Relaxed structures: P4/nmm LiOH(001) on Pm-3m CsPbF3(100)

2 cells of LiOH(001) on 1 of CsPbF3(100), with [1-10] along [010]; the film is strained by −3.1% and −3.1% in the plane and +2.8% along its normal. The learned potential PET-MAD placed the film on the substrate, for up to three pairs of terminations. DFT then relaxed up to 6 Å on each side of the interface, with the rest of the substrate held and the rest of the film rigid, and the same atoms of each slab alone.

The interface (4 Cs, 12 F, 20 H, 20 Li, 20 O and 4 Pb atoms), relaxed in r2SCAN+rVV10:
80
Lattice="4.8015 0 0 0 4.8015 0 0 0 51.84" pbc="T T F"
Pb 2.391 2.399 6.731
F 2.389 0.003 7.14
F 4.801 2.4 7.141
F 2.397 2.399 8.939
Cs 4.796 4.801 9.079
F 2.401 0 11.429
F 0 2.401 11.429
Pb 2.401 2.401 11.429
Cs 0 0 13.83
F 2.401 2.401 13.83
F 2.401 0 16.231
F 0 2.401 16.231
Pb 2.401 2.401 16.231
Cs 0 0 18.632
F 2.401 2.401 18.632
F 0.161 2.415 20.71
F 2.24 4.742 20.841
Pb 2.427 2.389 20.993
Cs 4.737 0.009 23.053
F 1.87 2.647 23.364
H 0.911 2.085 24.779
H 2.546 3.69 24.761
O 0.475 1.807 25.601
O 2.804 4.132 25.584
Li 4.036 0.573 26.364
Li 1.644 0.565 26.488
Li 4.044 2.966 26.49
Li 1.641 2.969 26.686
O 2.883 1.725 27.381
O 0.401 4.21 27.381
H 2.995 1.615 28.329
H 0.28 4.329 28.326
H 0.484 1.825 28.898
H 2.789 4.136 28.898
O 0.439 1.778 29.855
O 2.84 4.179 29.855
Li 1.638 0.577 30.741
Li 4.04 0.578 30.743
Li 1.639 2.979 30.743
Li 4.039 2.978 30.741
O 2.839 1.778 31.629
O 0.438 4.179 31.629
H 2.839 1.78 32.592
H 0.439 4.181 32.592
H 0.44 1.78 33.093
H 2.841 4.181 33.093
O 0.439 1.778 34.057
O 2.84 4.179 34.057
Li 1.638 0.577 34.943
Li 4.04 0.578 34.945
Li 1.639 2.979 34.945
Li 4.039 2.978 34.943
O 2.839 1.778 35.831
O 0.438 4.179 35.831
H 2.839 1.78 36.794
H 0.439 4.181 36.794
H 0.44 1.78 37.295
H 2.841 4.181 37.295
O 0.439 1.778 38.259
O 2.84 4.179 38.259
Li 1.638 0.577 39.145
Li 4.04 0.578 39.147
Li 1.639 2.979 39.147
Li 4.039 2.978 39.145
O 2.839 1.778 40.033
O 0.438 4.179 40.033
H 2.832 1.777 40.992
H 0.431 4.178 40.992
H 0.431 1.775 41.495
H 2.832 4.176 41.495
O 0.443 1.78 42.455
O 2.844 4.181 42.455
Li 1.64 0.579 43.342
Li 4.043 0.58 43.343
Li 1.642 2.981 43.343
Li 4.041 2.98 43.342
O 2.842 1.779 44.224
O 0.442 4.18 44.224
H 2.842 1.773 45.179
H 0.441 4.174 45.179

The strained slab of P4/nmm LiOH(001) alone (20 H, 20 Li and 20 O atoms), relaxed in r2SCAN+rVV10:
60
Lattice="4.8015 0 0 0 4.8015 0 0 0 33.6" pbc="T T F"
H 0.438 1.77 6.564
H 2.839 4.176 6.564
O 0.439 1.777 7.52
O 2.839 4.179 7.52
Li 1.639 0.578 8.402
Li 4.039 0.578 8.403
Li 1.638 2.979 8.403
Li 4.04 2.979 8.399
O 2.841 1.779 9.289
O 0.44 4.179 9.289
H 2.83 1.773 10.249
H 0.424 4.172 10.249
H 0.431 1.783 10.752
H 2.827 4.182 10.752
O 0.438 1.784 11.712
O 2.839 4.184 11.712
Li 1.638 0.582 12.597
Li 4.039 0.583 12.599
Li 1.638 2.984 12.599
Li 4.038 2.983 12.597
O 2.838 1.783 13.485
O 0.437 4.184 13.485
H 2.838 1.785 14.448
H 0.438 4.186 14.448
H 0.439 1.785 14.95
H 2.84 4.186 14.95
O 0.438 1.784 15.914
O 2.839 4.184 15.914
Li 1.638 0.582 16.799
Li 4.039 0.583 16.801
Li 1.638 2.984 16.801
Li 4.038 2.983 16.799
O 2.838 1.783 17.687
O 0.437 4.184 17.687
H 2.838 1.785 18.65
H 0.438 4.186 18.65
H 0.439 1.785 19.152
H 2.84 4.186 19.152
O 0.438 1.784 20.116
O 2.839 4.184 20.116
Li 1.638 0.582 21.001
Li 4.039 0.583 21.003
Li 1.638 2.984 21.003
Li 4.038 2.983 21.001
O 2.838 1.783 21.889
O 0.437 4.184 21.889
H 2.831 1.782 22.848
H 0.43 4.183 22.848
H 0.43 1.78 23.352
H 2.831 4.181 23.352
O 0.443 1.785 24.311
O 2.843 4.186 24.311
Li 1.64 0.584 25.198
Li 4.042 0.585 25.199
Li 1.641 2.986 25.199
Li 4.04 2.985 25.198
O 2.842 1.784 26.081
O 0.441 4.185 26.081
H 2.841 1.778 27.036
H 0.44 4.179 27.036

The interface (4 Cs, 12 F, 20 H, 20 Li, 20 O and 4 Pb atoms), relaxed in r2SCAN+rVV10:
80
Lattice="4.8015 0 0 0 4.8015 0 0 0 51.84" pbc="T T F"
F 2.376 2.401 6.577
Cs 0.022 0.003 6.741
F 2.346 0.023 8.768
F 0.057 2.371 8.762
Pb 2.434 2.416 8.876
Cs 0 0 11.417
F 2.401 2.401 11.417
F 2.401 0 13.817
F 0 2.401 13.817
Pb 2.401 2.401 13.817
Cs 0 0 16.218
F 2.401 2.401 16.218
F 2.401 0 18.619
F 0 2.401 18.619
Pb 2.401 2.401 18.619
Cs 4.791 0.018 20.958
F 2.398 2.431 21.091
F 2.385 0.033 22.883
F 4.792 2.426 22.883
Pb 2.393 2.429 23.318
H 2.338 0.035 24.775
H 4.776 2.439 24.776
O 2.341 0.042 25.738
O 4.747 2.442 25.738
Li 1.139 1.237 26.637
Li 3.551 1.236 26.627
Li 1.14 3.647 26.636
Li 3.55 3.648 26.626
O 4.745 0.041 27.528
O 2.349 2.442 27.51
H 4.721 0.041 28.487
H 2.351 2.442 28.471
H 2.308 0.076 29.021
H 4.726 2.478 29.021
O 2.325 0.079 29.981
O 4.725 2.48 29.981
Li 1.123 1.279 30.866
Li 3.524 1.28 30.868
Li 1.124 3.68 30.868
Li 3.524 3.679 30.866
O 4.724 0.079 31.754
O 2.324 2.48 31.754
H 4.725 0.081 32.717
H 2.324 2.482 32.717
H 2.325 0.081 33.219
H 4.726 2.481 33.219
O 2.325 0.079 34.183
O 4.725 2.48 34.183
Li 1.123 1.279 35.068
Li 3.524 1.28 35.07
Li 1.124 3.68 35.07
Li 3.524 3.679 35.068
O 4.724 0.079 35.956
O 2.324 2.48 35.956
H 4.725 0.081 36.919
H 2.324 2.482 36.919
H 2.325 0.081 37.421
H 4.726 2.481 37.421
O 2.325 0.079 38.385
O 4.725 2.48 38.385
Li 1.123 1.279 39.27
Li 3.524 1.28 39.272
Li 1.124 3.68 39.272
Li 3.524 3.679 39.27
O 4.724 0.079 40.158
O 2.324 2.48 40.158
H 4.717 0.077 41.117
H 2.317 2.478 41.117
H 2.316 0.076 41.621
H 4.717 2.476 41.621
O 2.329 0.081 42.58
O 4.73 2.482 42.58
Li 1.125 1.281 43.467
Li 3.527 1.282 43.468
Li 1.127 3.682 43.468
Li 3.526 3.681 43.467
O 4.728 0.08 44.35
O 2.327 2.481 44.35
H 4.727 0.074 45.305
H 2.326 2.475 45.305
